Relaxed structures: Fm-3m Al(111) on Pnma Ca2Si(001)

16 cells of Al(111) on 3 of Ca2Si(001), with [1-21] along [010]; the film is strained by +1.2% and −1.3% in the plane and +0.2% along its normal. The learned potential PET-MAD placed the film on the substrate, for up to three pairs of terminations. DFT then relaxed up to 6 Å on each side of the interface, with the rest of the substrate held and the rest of the film rigid, and the same atoms of each slab alone.

The interface (Al96Ca60Si30), relaxed in r2SCAN+rVV10:
186
Lattice="4.809 0 0 0 22.7694 0 0 0 48" pbc="T T F"
Ca 3.606 3.542 6.593
Ca 3.606 11.131 6.593
Ca 3.606 18.721 6.593
Si 1.2 1.941 7.222
Ca 1.194 6.577 7.238
Si 1.2 9.531 7.222
Ca 1.194 14.167 7.238
Si 1.2 17.12 7.222
Ca 1.194 21.756 7.238
Ca 3.605 1.074 8.711
Ca 3.605 8.664 8.711
Ca 3.605 16.253 8.711
Si 3.599 5.679 8.866
Si 3.599 13.269 8.866
Si 3.599 20.859 8.866
Ca 1.201 3.678 9.616
Ca 1.201 11.268 9.616
Ca 1.201 18.858 9.616
Ca 1.206 7.482 10.885
Ca 1.206 15.071 10.885
Ca 1.206 22.661 10.885
Si 3.607 1.921 11.557
Si 3.607 9.511 11.557
Si 3.607 17.101 11.557
Ca 3.607 4.967 11.817
Ca 3.607 12.557 11.817
Ca 3.607 20.146 11.817
Ca 1.202 2.623 13.17
Ca 1.202 10.213 13.17
Ca 1.202 17.803 13.17
Si 1.202 5.669 13.43
Si 1.202 13.259 13.43
Si 1.202 20.848 13.43
Ca 3.607 0.145 14.1
Ca 3.607 7.735 14.1
Ca 3.607 15.325 14.1
Ca 3.607 3.94 15.386
Ca 3.607 11.53 15.386
Ca 3.607 19.12 15.386
Si 1.202 1.874 16.056
Si 1.202 9.464 16.056
Si 1.202 17.053 16.056
Ca 1.202 6.418 16.316
Ca 1.202 14.008 16.316
Ca 1.202 21.598 16.316
Ca 3.607 1.172 17.669
Ca 3.607 8.762 17.669
Ca 3.607 16.352 17.669
Si 3.607 5.716 17.929
Si 3.607 13.306 17.929
Si 3.607 20.895 17.929
Ca 1.202 3.65 18.599
Ca 1.202 11.239 18.599
Ca 1.202 18.829 18.599
Ca 1.202 7.444 19.885
Ca 1.202 15.034 19.885
Ca 1.202 22.624 19.885
Si 3.607 1.921 20.555
Si 3.607 9.511 20.555
Si 3.607 17.101 20.555
Ca 3.607 4.967 20.815
Ca 3.607 12.557 20.815
Ca 3.607 20.146 20.815
Ca 1.202 2.623 22.168
Ca 1.202 10.213 22.168
Ca 1.202 17.803 22.168
Si 1.202 5.669 22.428
Si 1.202 13.259 22.428
Si 1.202 20.848 22.428
Ca 3.606 0.142 23.099
Ca 3.606 7.737 23.092
Ca 3.606 15.332 23.128
Ca 3.603 11.418 24.293
Ca 3.602 19.008 24.349
Ca 3.606 3.885 24.398
Si 1.201 1.884 25.043
Si 1.191 9.349 24.996
Si 1.194 16.994 25.051
Ca 1.199 21.696 25.246
Ca 1.198 14.058 25.298
Ca 1.197 6.445 25.376
Si 3.601 13.067 26.704
Si 3.603 20.784 26.661
Ca 3.603 1.011 26.886
Ca 3.595 8.665 26.857
Ca 3.595 16.193 26.99
Si 3.605 5.575 27.121
Ca 1.197 3.753 27.331
Ca 1.195 11.317 27.28
Ca 1.189 19.014 27.296
Al 3.605 21.253 29.134
Al 3.615 12.857 29.209
Al 3.596 4.194 29.548
Al 3.607 6.986 29.549
Al 1.203 8.532 29.705
Al 3.618 10.03 29.818
Al 1.219 17 29.811
Al 3.614 18.471 29.776
Al 1.2 22.724 29.83
Al 1.192 5.646 29.94
Al 1.21 14.19 29.878
Al 3.611 1.346 29.98
Al 3.621 15.547 30.046
Al 1.201 2.784 30.099
Al 1.201 19.986 30.108
Al 1.206 11.46 30.172
Al 2.877 5.672 32.107
Al 2.84 8.483 32.107
Al 0.435 1.359 32.25
Al 2.877 2.848 32.242
Al 0.426 7.099 32.167
Al 0.434 9.885 32.211
Al 2.889 11.356 32.243
Al 2.835 14.15 32.231
Al 0.454 15.624 32.229
Al 2.839 17.064 32.202
Al 0.431 18.461 32.221
Al 2.881 19.909 32.214
Al 0.412 21.347 32.249
Al 2.827 22.697 32.207
Al 0.436 4.27 32.264
Al 0.415 12.818 32.286
Al 2.056 1.395 34.541
Al 4.461 2.818 34.541
Al 2.056 4.241 34.541
Al 4.461 5.664 34.541
Al 2.056 7.087 34.541
Al 4.461 8.51 34.541
Al 2.056 9.933 34.541
Al 4.461 11.356 34.541
Al 2.056 12.779 34.541
Al 4.461 14.202 34.541
Al 2.056 15.626 34.541
Al 4.461 17.049 34.541
Al 2.056 18.472 34.541
Al 4.461 19.895 34.541
Al 2.056 21.318 34.541
Al 4.461 22.741 34.541
Al 3.659 1.395 36.843
Al 1.255 2.818 36.843
Al 3.659 4.241 36.843
Al 1.255 5.664 36.843
Al 3.659 7.087 36.843
Al 1.255 8.51 36.843
Al 3.659 9.933 36.843
Al 1.255 11.356 36.843
Al 3.659 12.779 36.843
Al 1.255 14.202 36.843
Al 3.659 15.626 36.843
Al 1.255 17.049 36.843
Al 3.659 18.472 36.843
Al 1.255 19.895 36.843
Al 3.659 21.318 36.843
Al 1.255 22.741 36.843
Al 0.474 1.391 39.141
Al 2.879 2.814 39.141
Al 0.474 4.237 39.141
Al 2.879 5.66 39.141
Al 0.474 7.083 39.141
Al 2.879 8.506 39.141
Al 0.474 9.929 39.141
Al 2.879 11.352 39.141
Al 0.474 12.775 39.141
Al 2.879 14.198 39.141
Al 0.474 15.621 39.141
Al 2.879 17.045 39.141
Al 0.474 18.468 39.141
Al 2.879 19.891 39.141
Al 0.474 21.314 39.141
Al 2.879 22.737 39.141
Al 2.089 1.384 41.46
Al 4.494 2.807 41.46
Al 2.089 4.23 41.46
Al 4.494 5.654 41.46
Al 2.089 7.077 41.46
Al 4.494 8.5 41.46
Al 2.089 9.923 41.46
Al 4.494 11.346 41.46
Al 2.089 12.769 41.46
Al 4.494 14.192 41.46
Al 2.089 15.615 41.46
Al 4.494 17.038 41.46
Al 2.089 18.461 41.46
Al 4.494 19.884 41.46
Al 2.089 21.308 41.46
Al 4.494 22.731 41.46

The strained slab of Fm-3m Al(111) alone (Al96), relaxed in r2SCAN+rVV10:
96
Lattice="4.809 0 0 0 22.7694 0 0 0 25.6" pbc="T T F"
Al 3.63 1.395 6.985
Al 1.226 2.818 6.985
Al 3.631 4.241 6.984
Al 1.226 5.664 6.985
Al 3.631 7.087 6.985
Al 1.226 8.51 6.985
Al 3.63 9.933 6.984
Al 1.226 11.356 6.984
Al 3.631 12.779 6.985
Al 1.226 14.202 6.985
Al 3.631 15.626 6.985
Al 1.226 17.049 6.985
Al 3.63 18.472 6.984
Al 1.226 19.895 6.985
Al 3.631 21.318 6.985
Al 1.226 22.741 6.984
Al 0.429 1.395 9.328
Al 2.833 2.818 9.328
Al 0.429 4.241 9.328
Al 2.833 5.664 9.328
Al 0.429 7.087 9.328
Al 2.833 8.51 9.328
Al 0.429 9.933 9.328
Al 2.833 11.356 9.328
Al 0.429 12.779 9.328
Al 2.833 14.202 9.328
Al 0.429 15.625 9.328
Al 2.833 17.048 9.328
Al 0.429 18.471 9.328
Al 2.833 19.895 9.328
Al 0.429 21.318 9.328
Al 2.833 22.741 9.328
Al 2.053 1.393 11.649
Al 4.457 2.816 11.649
Al 2.053 4.24 11.649
Al 4.457 5.663 11.649
Al 2.053 7.086 11.649
Al 4.457 8.509 11.649
Al 2.053 9.932 11.649
Al 4.457 11.355 11.649
Al 2.053 12.778 11.649
Al 4.457 14.201 11.649
Al 2.053 15.624 11.649
Al 4.457 17.047 11.649
Al 2.053 18.47 11.649
Al 4.457 19.893 11.649
Al 2.053 21.317 11.649
Al 4.457 22.74 11.649
Al 3.655 1.393 13.951
Al 1.251 2.816 13.951
Al 3.655 4.24 13.951
Al 1.251 5.663 13.951
Al 3.655 7.086 13.951
Al 1.251 8.509 13.951
Al 3.655 9.932 13.951
Al 1.251 11.355 13.951
Al 3.655 12.778 13.951
Al 1.251 14.201 13.951
Al 3.655 15.624 13.951
Al 1.251 17.047 13.951
Al 3.655 18.47 13.951
Al 1.251 19.893 13.951
Al 3.655 21.317 13.951
Al 1.251 22.74 13.951
Al 0.471 1.389 16.248
Al 2.875 2.812 16.248
Al 0.471 4.236 16.248
Al 2.875 5.659 16.248
Al 0.471 7.082 16.248
Al 2.875 8.505 16.248
Al 0.471 9.928 16.248
Al 2.875 11.351 16.248
Al 0.471 12.774 16.248
Al 2.875 14.197 16.248
Al 0.471 15.62 16.248
Al 2.875 17.043 16.248
Al 0.471 18.466 16.248
Al 2.875 19.89 16.248
Al 0.471 21.312 16.248
Al 2.875 22.736 16.248
Al 2.086 1.383 18.568
Al 4.49 2.806 18.568
Al 2.086 4.229 18.568
Al 4.49 5.652 18.568
Al 2.086 7.075 18.568
Al 4.49 8.498 18.568
Al 2.086 9.921 18.568
Al 4.49 11.345 18.568
Al 2.086 12.768 18.568
Al 4.49 14.191 18.568
Al 2.086 15.614 18.568
Al 4.49 17.037 18.568
Al 2.086 18.46 18.568
Al 4.49 19.883 18.568
Al 2.086 21.306 18.568
Al 4.49 22.729 18.568
